Relaxed structures from a DFT study of Si at the coincidence interface of Mo(110) with Ti(0001)

They can include metastable forms and reference structures, such as a clean host or a free molecule. Learned potentials proposed many of the starting structures, and made any amorphous part.

A periodic cell (Mo89SiTi56), relaxed in r2SCAN with the first 29 atoms held:
146
Lattice="0 7.7175 0 -13.6428 0 0 -0.4604 0.2847 22.5876" pbc="T T T"
Ti -8.291 3.054 19.287
Ti -9.329 5.986 19.28
Ti -10.351 1.197 19.369
Ti -13.25 1.734 19.386
Ti -2.464 1.994 19.376
Ti -5.329 2.305 19.384
Ti -11.328 4.028 19.397
Ti -0.557 4.403 19.378
Ti -3.414 4.654 19.372
Ti -6.286 5.035 19.383
Ti -12.299 6.763 19.404
Ti -1.513 7.059 19.379
Ti -4.371 7.33 19.373
Ti -7.268 7.846 19.357
Mo -0.627 0.633 21.62
Mo -8.83 0.688 21.631
Mo -3.367 0.73 21.611
Mo -9.736 3.237 21.642
Mo -1.538 3.235 21.611
Mo -4.283 3.332 21.618
Mo -13.357 5.752 21.632
Mo -2.453 5.841 21.608
Mo -7.922 5.859 21.638
Mo -5.194 5.923 21.632
Mo -11.559 0.61 21.684
Mo -6.092 0.772 21.662
Mo -12.452 3.169 21.651
Mo -7.003 3.317 21.664
Mo -10.648 5.784 21.671
Mo -1.996 1.685 1.236
Mo -0.178 4.242 1.243
Mo -2.907 4.266 1.236
Mo -3.815 6.843 1.243
Mo -1.089 6.822 1.235
Mo -12.913 1.667 1.254
Mo -10.168 1.656 1.286
Mo -7.458 1.7 1.297
Mo -4.726 1.701 1.254
Mo -11.083 4.227 1.269
Mo -8.362 4.257 1.306
Mo -5.638 4.279 1.258
Mo -12.001 6.806 1.266
Mo -9.263 6.811 1.3
Mo -6.551 6.853 1.278
Mo -11.098 0.384 3.489
Mo -8.357 0.389 3.496
Mo -5.62 0.393 3.489
Mo -2.901 0.393 3.482
Mo -0.183 0.382 3.484
Mo -12.007 2.953 3.484
Mo -9.275 2.965 3.496
Mo -6.53 2.962 3.494
Mo -3.807 2.971 3.483
Mo -1.093 2.959 3.48
Mo -12.918 5.522 3.479
Mo -10.188 5.534 3.497
Mo -7.44 5.535 3.491
Mo -4.715 5.542 3.487
Mo -1.994 5.534 3.481
Mo -12.92 1.661 5.716
Mo -10.187 1.668 5.709
Mo -7.443 1.672 5.714
Mo -4.715 1.676 5.725
Mo -1.994 1.666 5.727
Mo -11.099 4.242 5.715
Mo -8.354 4.24 5.705
Mo -2.898 4.242 5.729
Mo -0.171 4.227 5.735
Mo -5.625 4.252 5.725
Mo -12.013 6.807 5.708
Mo -9.271 6.808 5.71
Mo -6.544 6.825 5.734
Mo -3.806 6.817 5.727
Mo -1.088 6.804 5.726
Mo -11.093 0.337 7.91
Mo -8.394 0.411 7.929
Mo -5.627 0.395 7.945
Mo -9.271 2.959 7.907
Mo -6.538 2.984 7.936
Mo -10.175 5.502 7.901
Mo -7.464 5.547 7.931
Mo -0.175 0.349 7.955
Mo -2.9 0.381 7.972
Mo -11.973 2.9 7.951
Mo -1.079 2.934 7.965
Mo -3.808 2.959 7.969
Mo -12.897 5.495 7.956
Mo -4.718 5.543 7.963
Mo -1.987 5.511 7.974
Mo -12.895 1.556 10.124
Si -10.204 1.586 10.084
Mo -7.446 1.743 10.073
Mo -11.063 4.154 10.133
Mo -8.372 4.253 10.148
Mo -11.971 6.732 10.127
Mo -9.261 6.804 10.141
Mo -6.555 6.896 10.126
Mo -1.985 1.638 10.178
Mo -4.729 1.732 10.164
Mo -13.781 4.152 10.166
Mo -2.9 4.237 10.177
Mo -5.645 4.33 10.152
Mo -1.073 6.743 10.179
Mo -3.816 6.852 10.171
Ti -8.66 1.245 12.32
Ti -11.728 2.381 12.338
Ti -2.901 0.386 12.412
Ti -5.771 0.659 12.394
Ti -0.978 2.789 12.413
Ti -3.852 3.043 12.403
Ti -6.719 3.36 12.38
Ti -12.734 5.109 12.417
Ti -1.952 5.449 12.413
Ti -4.81 5.7 12.408
Ti -7.691 6.14 12.411
Ti -13.684 7.823 12.408
Ti -10.783 7.241 12.457
Ti -9.774 4.353 12.553
Ti -7.362 0.342 14.686
Ti -10.355 1.161 14.682
Ti -13.222 1.617 14.726
Ti -2.478 2.029 14.73
Ti -5.379 2.488 14.703
Ti -8.319 3.143 14.705
Ti -11.395 3.87 14.749
Ti -0.567 4.347 14.744
Ti -3.453 4.736 14.732
Ti -6.382 5.243 14.692
Ti -9.356 6.059 14.739
Ti -12.294 6.614 14.744
Ti -1.515 7.05 14.732
Ti -4.425 7.458 14.719
Ti -2.891 0.375 17.05
Ti -5.761 0.8 17.038
Ti -8.667 1.317 17.046
Ti -6.692 3.525 17.033
Ti -9.693 4.167 17.048
Ti -4.808 5.786 17.047
Ti -7.642 6.268 17.046
Ti -11.677 2.136 17.076
Ti -0.948 2.671 17.051
Ti -3.845 3.076 17.052
Ti -12.645 4.922 17.095
Ti -1.924 5.392 17.052
Ti -10.718 7.055 17.066
Ti -13.632 7.66 17.075

A periodic cell (Mo89SiTi56), relaxed in r2SCAN with the first 29 atoms held:
146
Lattice="0 7.7175 0 -13.6428 0 0 -0.4604 0.2847 22.5876" pbc="T T T"
Ti -8.291 3.054 19.287
Ti -9.329 5.986 19.28
Ti -10.351 1.197 19.369
Ti -13.25 1.734 19.386
Ti -2.464 1.994 19.376
Ti -5.329 2.305 19.384
Ti -11.328 4.028 19.397
Ti -0.557 4.403 19.378
Ti -3.414 4.654 19.372
Ti -6.286 5.035 19.383
Ti -12.299 6.763 19.404
Ti -1.513 7.059 19.379
Ti -4.371 7.33 19.373
Ti -7.268 7.846 19.357
Mo -0.627 0.633 21.62
Mo -8.83 0.688 21.631
Mo -3.367 0.73 21.611
Mo -9.736 3.237 21.642
Mo -1.538 3.235 21.611
Mo -4.283 3.332 21.618
Mo -13.357 5.752 21.632
Mo -2.453 5.841 21.608
Mo -7.922 5.859 21.638
Mo -5.194 5.923 21.632
Mo -11.559 0.61 21.684
Mo -6.092 0.772 21.662
Mo -12.452 3.169 21.651
Mo -7.003 3.317 21.664
Mo -10.648 5.784 21.671
Mo -1.996 1.691 1.235
Mo -0.176 4.248 1.241
Mo -2.908 4.271 1.237
Mo -3.813 6.849 1.24
Mo -1.089 6.828 1.237
Mo -12.913 1.673 1.253
Mo -10.166 1.662 1.288
Mo -7.457 1.704 1.298
Mo -4.724 1.706 1.252
Mo -11.082 4.233 1.271
Mo -8.361 4.263 1.305
Mo -5.639 4.285 1.261
Mo -11.998 6.811 1.265
Mo -9.263 6.814 1.299
Mo -6.551 6.857 1.281
Mo -11.096 0.398 3.49
Mo -8.354 0.402 3.496
Mo -5.62 0.4 3.489
Mo -2.911 0.407 3.489
Mo -0.181 0.393 3.479
Mo -12.003 2.965 3.483
Mo -9.27 2.975 3.496
Mo -6.527 2.973 3.486
Mo -3.808 2.98 3.482
Mo -1.092 2.97 3.479
Mo -12.916 5.537 3.478
Mo -10.174 5.543 3.504
Mo -7.438 5.546 3.493
Mo -1.996 5.545 3.478
Mo -4.715 5.551 3.485
Mo -12.919 1.686 5.718
Mo -10.179 1.676 5.707
Mo -7.442 1.682 5.704
Mo -4.732 1.702 5.745
Mo -1.994 1.676 5.718
Mo -8.332 4.242 5.73
Mo -0.18 4.247 5.721
Mo -11.099 4.262 5.708
Mo -5.62 4.264 5.713
Mo -2.902 4.262 5.72
Mo -12.009 6.826 5.714
Mo -9.266 6.829 5.704
Mo -6.531 6.835 5.711
Mo -3.806 6.828 5.72
Mo -1.089 6.825 5.723
Mo -11.074 0.374 7.908
Mo -8.351 0.435 7.909
Mo -5.625 0.404 7.938
Mo -0.168 0.386 7.949
Mo -11.977 2.944 7.925
Mo -9.28 2.981 7.891
Si -6.531 3.003 7.927
Mo -12.899 5.514 7.942
Mo -10.165 5.547 7.896
Mo -7.458 5.58 7.913
Mo -2.91 0.381 7.966
Mo -3.791 2.974 7.952
Mo -1.091 2.954 7.958
Mo -4.737 5.532 7.952
Mo -1.991 5.538 7.963
Mo -12.904 1.604 10.118
Mo -7.428 1.725 10.084
Mo -4.753 1.763 10.131
Mo -13.805 4.168 10.147
Mo -11.068 4.224 10.143
Mo -8.306 4.274 10.066
Mo -5.635 4.336 10.138
Mo -11.995 6.769 10.117
Mo -6.536 6.911 10.124
Mo -10.156 1.668 10.16
Mo -1.993 1.65 10.173
Mo -2.905 4.258 10.174
Mo -9.252 6.831 10.151
Mo -1.077 6.767 10.165
Mo -3.82 6.859 10.173
Ti -2.906 0.398 12.394
Ti -5.756 0.665 12.383
Ti -8.674 1.224 12.433
Ti -11.732 2.257 12.422
Ti -0.989 2.767 12.41
Ti -3.852 3.048 12.4
Ti -6.701 3.356 12.367
Ti -12.714 5.058 12.403
Ti -1.946 5.447 12.413
Ti -4.8 5.722 12.419
Ti -7.693 6.094 12.378
Ti -13.675 7.79 12.401
Ti -9.683 4.139 12.473
Ti -10.72 7.062 12.487
Ti -7.326 0.264 14.693
Ti -10.358 1.092 14.727
Ti -13.249 1.6 14.74
Ti -2.482 2.021 14.727
Ti -5.388 2.463 14.697
Ti -8.298 3.097 14.705
Ti -11.362 3.855 14.729
Ti -0.559 4.325 14.733
Ti -3.447 4.723 14.734
Ti -6.372 5.21 14.689
Ti -9.323 5.972 14.727
Ti -12.322 6.59 14.742
Ti -1.523 7.04 14.727
Ti -4.409 7.454 14.723
Ti -5.757 0.79 17.041
Ti -6.686 3.516 17.036
Ti -9.691 4.142 17.047
Ti -1.916 5.386 17.049
Ti -4.806 5.783 17.048
Ti -7.643 6.251 17.048
Ti -2.882 0.37 17.051
Ti -8.657 1.296 17.059
Ti -11.674 2.125 17.085
Ti -0.954 2.666 17.056
Ti -3.849 3.066 17.052
Ti -12.638 4.901 17.089
Ti -10.713 7.024 17.068
Ti -13.629 7.647 17.075

A slab (Mo89Ti56, net moment 15.3 μB), relaxed in r2SCAN with the first 29 atoms held:
145
Lattice="0 7.7175 0 -13.6428 0 0 0 0 33.23" pbc="T T F"
Ti -8.291 3.053 13.338
Ti -9.329 5.986 13.331
Ti -7.268 0.128 13.408
Ti -10.351 1.197 13.42
Ti -13.25 1.733 13.438
Ti -2.463 1.993 13.427
Ti -5.329 2.304 13.435
Ti -11.328 4.028 13.448
Ti -0.557 4.403 13.429
Ti -3.414 4.653 13.423
Ti -6.286 5.035 13.434
Ti -1.512 7.059 13.43
Ti -4.371 7.329 13.424
Ti -12.299 6.763 13.455
Mo -11.559 0.609 15.735
Mo -0.627 0.632 15.672
Mo -8.83 0.687 15.682
Mo -3.367 0.729 15.662
Mo -6.092 0.771 15.713
Mo -12.452 3.169 15.702
Mo -9.736 3.237 15.693
Mo -1.538 3.235 15.662
Mo -7.002 3.317 15.715
Mo -4.283 3.332 15.669
Mo -13.357 5.752 15.683
Mo -10.647 5.783 15.722
Mo -2.453 5.841 15.659
Mo -7.922 5.858 15.689
Mo -5.194 5.922 15.683
Ti -2.847 0.354 6.504
Ti -5.771 0.868 6.513
Ti -8.691 1.435 6.55
Ti -0.887 2.575 6.523
Ti -3.815 3.098 6.499
Ti -6.744 3.622 6.52
Ti -12.584 4.786 6.544
Ti -1.868 5.322 6.513
Ti -4.791 5.839 6.506
Ti -7.72 6.386 6.532
Ti -13.558 7.542 6.534
Ti -11.606 2.02 6.558
Ti -9.655 4.204 6.571
Ti -10.627 6.972 6.573
Ti -7.359 0.355 8.718
Ti -13.221 1.524 8.728
Ti -2.489 2.037 8.696
Ti -5.396 2.556 8.691
Ti -8.325 3.12 8.738
Ti -11.281 3.736 8.743
Ti -0.55 4.272 8.715
Ti -3.461 4.775 8.698
Ti -6.381 5.313 8.699
Ti -12.252 6.491 8.735
Ti -1.523 7.015 8.702
Ti -4.43 7.521 8.697
Ti -10.294 0.976 8.756
Ti -9.306 5.911 8.755
Ti -2.871 0.361 11.104
Ti -5.748 0.802 11.102
Ti -0.941 2.64 11.117
Ti -3.835 3.068 11.105
Ti -6.679 3.53 11.103
Ti -9.684 4.14 11.143
Ti -1.906 5.367 11.109
Ti -4.793 5.789 11.105
Ti -7.64 6.263 11.125
Ti -13.609 7.618 11.134
Ti -8.656 1.307 11.152
Ti -11.661 2.092 11.157
Ti -12.625 4.869 11.15
Ti -10.697 6.997 11.151
Mo -10.631 1.948 17.925
Mo -13.371 1.957 17.89
Mo -7.921 1.991 17.934
Mo -5.189 1.994 17.887
Mo -2.457 1.976 17.868
Mo -11.541 4.518 17.907
Mo -8.823 4.547 17.942
Mo -0.637 4.533 17.877
Mo -6.102 4.573 17.898
Mo -3.367 4.557 17.866
Mo -12.461 7.095 17.905
Mo -9.726 7.104 17.939
Mo -7.017 7.144 17.911
Mo -4.278 7.134 17.876
Mo -1.549 7.112 17.87
Mo -11.559 0.684 20.131
Mo -8.82 0.687 20.135
Mo -6.084 0.687 20.126
Mo -3.364 0.694 20.112
Mo -0.646 0.684 20.111
Mo -12.47 3.256 20.125
Mo -9.737 3.262 20.137
Mo -6.995 3.26 20.131
Mo -4.27 3.266 20.109
Mo -1.553 3.257 20.112
Mo -13.375 5.824 20.112
Mo -10.648 5.833 20.132
Mo -7.907 5.831 20.131
Mo -5.182 5.839 20.11
Mo -2.458 5.834 20.113
Mo -13.374 1.973 22.349
Mo -6.087 4.549 22.348
Mo -3.367 4.548 22.345
Mo -12.471 7.116 22.346
Mo -1.547 7.117 22.346
Mo -10.644 1.972 22.355
Mo -7.912 1.974 22.354
Mo -5.183 1.976 22.351
Mo -2.457 1.974 22.354
Mo -11.557 4.545 22.359
Mo -8.823 4.546 22.352
Mo -0.649 4.535 22.357
Mo -9.733 7.118 22.353
Mo -7.001 7.119 22.359
Mo -4.266 7.129 22.357
Mo -11.556 0.681 24.574
Mo -8.825 0.692 24.599
Mo -6.09 0.688 24.596
Mo -3.36 0.688 24.594
Mo -0.661 0.705 24.59
Mo -4.253 3.242 24.591
Mo -12.467 3.259 24.596
Mo -9.733 3.255 24.599
Mo -7.001 3.267 24.575
Mo -1.554 3.26 24.593
Mo -13.378 5.829 24.583
Mo -10.643 5.834 24.587
Mo -7.914 5.83 24.588
Mo -5.179 5.835 24.583
Mo -2.457 5.832 24.582
Mo -13.299 1.971 26.691
Mo -10.684 1.984 26.72
Mo -7.874 1.963 26.719
Mo -5.258 1.975 26.69
Mo -8.815 4.511 26.711
Mo -6.088 4.527 26.705
Mo -11.544 4.583 26.705
Mo -3.385 4.572 26.68
Mo -0.644 4.612 26.676
Mo -12.47 7.137 26.706
Mo -7.013 7.08 26.705
Mo -4.27 7.052 26.676
Mo -1.528 7.092 26.68
Mo -9.743 7.155 26.711

A slab (Mo89SiTi56, net moment 15.3 μB), relaxed in r2SCAN with the first 29 atoms held:
146
Lattice="0 7.7175 0 -13.6428 0 0 0 0 33.23" pbc="T T F"
Ti -8.291 3.054 13.339
Ti -9.329 5.986 13.331
Ti -7.268 0.128 13.408
Ti -10.351 1.197 13.42
Ti -13.25 1.734 13.438
Ti -2.464 1.994 13.427
Ti -5.329 2.305 13.435
Ti -11.328 4.028 13.448
Ti -0.557 4.403 13.429
Ti -3.414 4.654 13.423
Ti -6.286 5.035 13.434
Ti -1.513 7.059 13.43
Ti -4.371 7.33 13.424
Ti -12.299 6.763 13.455
Mo -11.559 0.61 15.735
Mo -0.627 0.633 15.671
Mo -8.83 0.688 15.682
Mo -3.367 0.73 15.662
Mo -6.092 0.772 15.713
Mo -12.452 3.169 15.702
Mo -9.736 3.237 15.693
Mo -1.538 3.235 15.662
Mo -7.003 3.317 15.715
Mo -4.283 3.332 15.669
Mo -13.357 5.752 15.683
Mo -10.648 5.784 15.722
Mo -2.453 5.841 15.659
Mo -7.922 5.859 15.689
Mo -5.194 5.923 15.683
Ti -2.848 0.349 6.501
Ti -5.772 0.864 6.511
Ti -8.692 1.431 6.547
Ti -0.888 2.571 6.52
Ti -3.817 3.093 6.497
Ti -6.746 3.619 6.518
Ti -12.585 4.782 6.541
Ti -1.869 5.318 6.51
Ti -4.793 5.835 6.504
Ti -7.721 6.382 6.53
Ti -13.559 7.538 6.531
Ti -11.607 2.017 6.555
Ti -9.657 4.201 6.569
Ti -10.629 6.969 6.57
Ti -7.36 0.353 8.717
Ti -13.222 1.521 8.725
Ti -2.491 2.035 8.694
Ti -5.397 2.553 8.69
Ti -8.326 3.118 8.737
Ti -11.282 3.733 8.74
Ti -0.551 4.27 8.713
Ti -3.462 4.773 8.696
Ti -6.382 5.31 8.697
Ti -12.254 6.488 8.732
Ti -1.524 7.012 8.7
Ti -4.432 7.519 8.695
Ti -10.295 0.973 8.754
Ti -9.307 5.908 8.753
Ti -2.871 0.36 11.104
Ti -5.748 0.802 11.102
Ti -0.941 2.637 11.117
Ti -3.835 3.068 11.105
Ti -6.679 3.53 11.103
Ti -9.684 4.141 11.143
Ti -12.626 4.866 11.148
Ti -1.907 5.365 11.108
Ti -4.793 5.789 11.104
Ti -7.639 6.264 11.126
Ti -10.699 6.997 11.15
Ti -13.61 7.615 11.133
Ti -8.656 1.308 11.152
Ti -11.663 2.091 11.155
Mo -10.629 1.949 17.928
Mo -13.368 1.958 17.889
Mo -7.922 1.992 17.937
Mo -5.191 1.994 17.885
Mo -2.457 1.977 17.866
Mo -11.538 4.519 17.906
Mo -8.825 4.549 17.944
Mo -0.635 4.533 17.876
Mo -6.104 4.574 17.897
Mo -3.368 4.557 17.863
Mo -12.459 7.096 17.904
Mo -9.724 7.104 17.942
Mo -7.019 7.146 17.91
Mo -4.278 7.135 17.875
Mo -1.548 7.113 17.866
Mo -11.554 0.685 20.131
Mo -8.82 0.688 20.141
Mo -6.088 0.691 20.127
Mo -3.365 0.694 20.106
Mo -0.639 0.682 20.111
Mo -12.465 3.255 20.126
Mo -9.735 3.264 20.142
Mo -6.999 3.261 20.131
Mo -4.275 3.271 20.109
Mo -1.55 3.26 20.106
Mo -13.368 5.826 20.111
Mo -10.647 5.835 20.139
Mo -7.907 5.832 20.138
Mo -5.187 5.839 20.109
Mo -2.457 5.835 20.108
Mo -13.372 1.973 22.343
Mo -5.184 1.979 22.344
Mo -2.456 1.976 22.324
Mo -0.641 4.546 22.343
Mo -3.366 4.555 22.335
Mo -4.271 7.122 22.343
Mo -1.546 7.114 22.336
Mo -10.644 1.973 22.366
Mo -7.911 1.977 22.364
Mo -11.556 4.544 22.364
Mo -8.823 4.548 22.364
Mo -6.082 4.55 22.367
Mo -12.474 7.119 22.365
Mo -9.731 7.12 22.365
Mo -6.999 7.123 22.364
Mo -3.37 0.68 24.546
Mo -1.542 3.271 24.545
Mo -11.559 0.685 24.596
Mo -8.822 0.693 24.609
Mo -6.087 0.693 24.595
Mo -0.669 0.702 24.594
Mo -4.243 3.249 24.595
Mo -12.468 3.258 24.594
Mo -9.733 3.258 24.608
Mo -6.996 3.266 24.597
Mo -13.384 5.825 24.596
Mo -10.648 5.833 24.601
Mo -7.907 5.836 24.602
Mo -5.171 5.843 24.596
Mo -2.456 5.834 24.583
Mo -13.391 1.941 26.692
Mo -10.658 1.973 26.725
Mo -7.897 1.979 26.725
Mo -5.163 2.009 26.691
Si -2.457 1.976 26.731
Mo -11.575 4.543 26.722
Mo -8.816 4.54 26.716
Mo -3.376 4.535 26.699
Mo -0.688 4.505 26.718
Mo -6.074 4.586 26.712
Mo -12.48 7.082 26.713
Mo -9.74 7.131 26.717
Mo -6.98 7.125 26.722
Mo -1.535 7.134 26.7
Mo -4.224 7.163 26.718

A slab (Mo90SiTi56, net moment 15.3 μB), relaxed in r2SCAN with the first 29 atoms held:
147
Lattice="0 7.7175 0 -13.6428 0 0 0 0 33.23" pbc="T T F"
Ti -8.291 3.054 13.339
Ti -9.329 5.986 13.331
Ti -7.268 0.128 13.408
Ti -10.351 1.197 13.42
Ti -13.25 1.734 13.438
Ti -2.464 1.994 13.427
Ti -5.329 2.305 13.435
Ti -11.328 4.028 13.448
Ti -0.557 4.403 13.429
Ti -3.414 4.654 13.423
Ti -6.286 5.035 13.434
Ti -1.513 7.059 13.43
Ti -4.371 7.33 13.424
Ti -12.299 6.763 13.455
Mo -11.559 0.61 15.735
Mo -0.627 0.633 15.671
Mo -8.83 0.688 15.682
Mo -3.367 0.73 15.662
Mo -6.092 0.772 15.713
Mo -12.452 3.169 15.702
Mo -9.736 3.237 15.693
Mo -1.538 3.235 15.662
Mo -7.003 3.317 15.715
Mo -4.283 3.332 15.669
Mo -13.357 5.752 15.683
Mo -10.648 5.784 15.722
Mo -2.453 5.841 15.659
Mo -7.922 5.859 15.689
Mo -5.194 5.923 15.683
Ti -2.846 0.363 6.503
Ti -5.771 0.877 6.513
Ti -8.691 1.444 6.549
Ti -0.886 2.584 6.523
Ti -3.815 3.107 6.499
Ti -6.744 3.632 6.519
Ti -12.583 4.795 6.544
Ti -1.868 5.332 6.512
Ti -4.791 5.849 6.506
Ti -7.72 6.395 6.532
Ti -13.557 7.552 6.534
Ti -11.606 2.03 6.558
Ti -9.655 4.214 6.572
Ti -10.627 6.982 6.573
Ti -7.359 0.364 8.718
Ti -13.22 1.532 8.728
Ti -2.489 2.046 8.696
Ti -5.396 2.564 8.691
Ti -8.324 3.128 8.738
Ti -11.281 3.744 8.743
Ti -0.55 4.281 8.715
Ti -3.461 4.784 8.698
Ti -6.381 5.321 8.699
Ti -12.252 6.499 8.735
Ti -1.523 7.023 8.702
Ti -4.43 7.53 8.696
Ti -10.293 0.984 8.756
Ti -9.306 5.919 8.756
Ti -2.871 0.365 11.104
Ti -5.747 0.805 11.102
Ti -0.94 2.643 11.117
Ti -3.835 3.072 11.106
Ti -6.678 3.534 11.102
Ti -9.683 4.144 11.144
Ti -1.906 5.37 11.109
Ti -4.793 5.793 11.105
Ti -7.639 6.268 11.126
Ti -13.61 7.62 11.134
Ti -8.655 1.31 11.153
Ti -11.661 2.095 11.157
Ti -12.624 4.872 11.15
Ti -10.697 7.001 11.151
Mo -10.629 1.95 17.926
Mo -13.369 1.958 17.888
Mo -7.924 1.991 17.934
Mo -5.189 1.994 17.885
Mo -2.458 1.977 17.866
Mo -11.542 4.519 17.91
Mo -8.826 4.549 17.942
Mo -0.636 4.533 17.875
Mo -6.105 4.572 17.896
Mo -3.369 4.557 17.866
Mo -12.458 7.097 17.901
Mo -9.724 7.103 17.941
Mo -7.016 7.143 17.913
Mo -4.278 7.135 17.874
Mo -1.546 7.113 17.87
Mo -11.56 0.683 20.132
Mo -8.821 0.688 20.138
Mo -6.089 0.694 20.124
Mo -3.366 0.694 20.107
Mo -0.645 0.679 20.109
Mo -12.467 3.253 20.124
Mo -9.735 3.264 20.14
Mo -6.994 3.265 20.128
Mo -4.272 3.269 20.11
Mo -1.55 3.257 20.108
Mo -13.374 5.823 20.119
Mo -10.649 5.833 20.136
Mo -7.908 5.832 20.137
Mo -5.18 5.841 20.116
Mo -2.459 5.835 20.106
Mo -2.455 1.974 22.346
Mo -3.364 4.547 22.343
Mo -0.645 4.552 22.343
Mo -4.274 7.121 22.345
Mo -1.55 7.12 22.344
Mo -13.374 1.976 22.352
Mo -10.645 1.973 22.357
Mo -7.913 1.974 22.361
Mo -5.184 1.977 22.352
Mo -11.556 4.546 22.362
Mo -8.822 4.548 22.364
Mo -6.091 4.548 22.355
Mo -12.466 7.119 22.359
Mo -9.732 7.119 22.363
Mo -6.998 7.116 22.355
Mo -11.551 0.689 24.597
Mo -8.808 0.706 24.571
Mo -6.088 0.69 24.593
Mo -3.361 0.69 24.59
Mo -0.632 0.675 24.6
Mo -12.481 3.245 24.566
Mo -9.74 3.261 24.599
Mo -7.01 3.275 24.607
Mo -4.278 3.26 24.591
Mo -1.552 3.259 24.587
Mo -13.378 5.83 24.595
Mo -10.646 5.834 24.594
Mo -7.908 5.839 24.602
Mo -5.18 5.835 24.587
Mo -2.459 5.832 24.582
Mo -13.379 1.96 26.702
Mo -10.646 1.977 26.714
Mo -7.91 1.99 26.703
Mo -5.175 1.975 26.72
Mo -2.464 1.971 26.719
Mo -11.601 4.488 26.723
Mo -3.371 4.541 26.716
Mo -6.099 4.557 26.726
Mo -0.67 4.556 26.718
Mo -6.973 7.11 26.72
Mo -4.265 7.121 26.717
Mo -1.543 7.108 26.724
Mo -9.689 7.182 26.721
Mo -8.85 4.579 26.812
Mo -12.441 7.09 26.812
Si -10.646 5.836 28.501

A slab (Mo90SiTi56, net moment 12.7 μB), relaxed in r2SCAN with the first 29 atoms held:
147
Lattice="0 7.7175 0 -13.6428 0 0 0 0 33.23" pbc="T T F"
Ti -8.291 3.054 13.339
Ti -9.329 5.986 13.331
Ti -7.268 0.128 13.408
Ti -10.351 1.197 13.42
Ti -13.25 1.734 13.438
Ti -2.464 1.994 13.427
Ti -5.329 2.305 13.435
Ti -11.328 4.028 13.448
Ti -0.557 4.403 13.429
Ti -3.414 4.654 13.423
Ti -6.286 5.035 13.434
Ti -1.513 7.059 13.43
Ti -4.371 7.33 13.424
Ti -12.299 6.763 13.455
Mo -11.559 0.61 15.735
Mo -0.627 0.633 15.671
Mo -8.83 0.688 15.682
Mo -3.367 0.73 15.662
Mo -6.092 0.772 15.713
Mo -12.452 3.169 15.702
Mo -9.736 3.237 15.693
Mo -1.538 3.235 15.662
Mo -7.003 3.317 15.715
Mo -4.283 3.332 15.669
Mo -13.357 5.752 15.683
Mo -10.648 5.784 15.722
Mo -2.453 5.841 15.659
Mo -7.922 5.859 15.689
Mo -5.194 5.923 15.683
Si -10.236 5.998 4.969
Ti -3.827 3.111 6.45
Ti -12.43 4.916 6.384
Ti -7.931 6.338 6.41
Ti -2.895 0.386 6.476
Ti -8.784 1.394 6.513
Ti -0.874 2.553 6.529
Ti -6.761 3.603 6.495
Ti -1.83 5.352 6.526
Ti -4.805 5.856 6.481
Ti -13.516 7.562 6.483
Ti -5.852 0.823 6.574
Ti -11.647 2.13 6.616
Ti -9.647 4.172 6.667
Ti -10.65 7.035 7.097
Ti -6.387 5.342 8.637
Ti -7.498 0.294 8.708
Ti -13.216 1.484 8.745
Ti -2.517 2.065 8.674
Ti -5.383 2.568 8.672
Ti -0.513 4.249 8.661
Ti -3.48 4.77 8.666
Ti -1.567 7.082 8.67
Ti -4.44 7.501 8.7
Ti -8.23 3.048 8.768
Ti -11.36 3.883 8.798
Ti -10.299 1.226 8.919
Ti -12.487 6.477 8.867
Ti -9.188 5.812 8.995
Ti -2.891 0.375 11.105
Ti -5.761 0.806 11.086
Ti -0.972 2.653 11.114
Ti -3.84 3.072 11.104
Ti -6.671 3.545 11.097
Ti -9.684 4.031 11.15
Ti -1.903 5.382 11.086
Ti -4.776 5.78 11.103
Ti -7.562 6.249 11.143
Ti -10.755 7.001 11.058
Ti -8.608 1.256 11.17
Ti -11.741 2.13 11.172
Ti -12.667 4.874 11.156
Ti -0.026 7.643 11.153
Mo -10.629 1.949 17.925
Mo -13.37 1.957 17.888
Mo -7.923 1.991 17.934
Mo -5.19 1.994 17.885
Mo -2.458 1.976 17.867
Mo -11.543 4.519 17.91
Mo -8.825 4.548 17.944
Mo -0.636 4.532 17.875
Mo -6.104 4.572 17.895
Mo -3.369 4.557 17.866
Mo -12.46 7.097 17.903
Mo -9.724 7.103 17.941
Mo -7.016 7.144 17.914
Mo -4.279 7.134 17.874
Mo -1.547 7.112 17.869
Mo -11.558 0.685 20.131
Mo -8.821 0.688 20.137
Mo -6.088 0.692 20.124
Mo -3.365 0.694 20.108
Mo -0.643 0.682 20.112
Mo -12.466 3.253 20.123
Mo -9.736 3.263 20.138
Mo -6.996 3.261 20.131
Mo -4.273 3.27 20.111
Mo -1.551 3.259 20.108
Mo -13.375 5.824 20.117
Mo -10.649 5.833 20.136
Mo -7.907 5.832 20.136
Mo -5.181 5.841 20.115
Mo -2.458 5.835 20.106
Mo -2.457 1.975 22.346
Mo -3.365 4.548 22.345
Mo -0.642 4.547 22.347
Mo -4.273 7.12 22.347
Mo -1.55 7.12 22.346
Mo -13.376 1.975 22.35
Mo -10.644 1.974 22.361
Mo -7.912 1.975 22.36
Mo -5.181 1.975 22.352
Mo -11.555 4.546 22.36
Mo -8.822 4.547 22.36
Mo -6.091 4.548 22.356
Mo -12.466 7.12 22.355
Mo -9.733 7.119 22.361
Mo -7.002 7.12 22.359
Mo -11.556 0.689 24.595
Mo -8.823 0.689 24.599
Mo -6.09 0.688 24.594
Mo -3.365 0.689 24.588
Mo -0.641 0.689 24.589
Mo -12.466 3.262 24.593
Mo -9.734 3.261 24.599
Mo -7.001 3.261 24.596
Mo -4.273 3.261 24.59
Mo -1.549 3.261 24.587
Mo -13.375 5.834 24.591
Mo -10.646 5.834 24.597
Mo -7.912 5.834 24.598
Mo -5.182 5.833 24.592
Mo -2.457 5.834 24.587
Mo -13.375 1.978 26.719
Mo -10.645 1.978 26.72
Mo -7.912 1.972 26.719
Mo -5.182 1.972 26.718
Mo -2.457 1.975 26.718
Mo -8.823 4.547 26.719
Mo -6.091 4.544 26.719
Mo -3.364 4.546 26.718
Mo -11.556 4.55 26.72
Mo -0.641 4.55 26.718
Mo -12.466 7.123 26.719
Mo -9.734 7.122 26.719
Mo -7.001 7.116 26.719
Mo -4.272 7.117 26.718
Mo -1.549 7.121 26.718
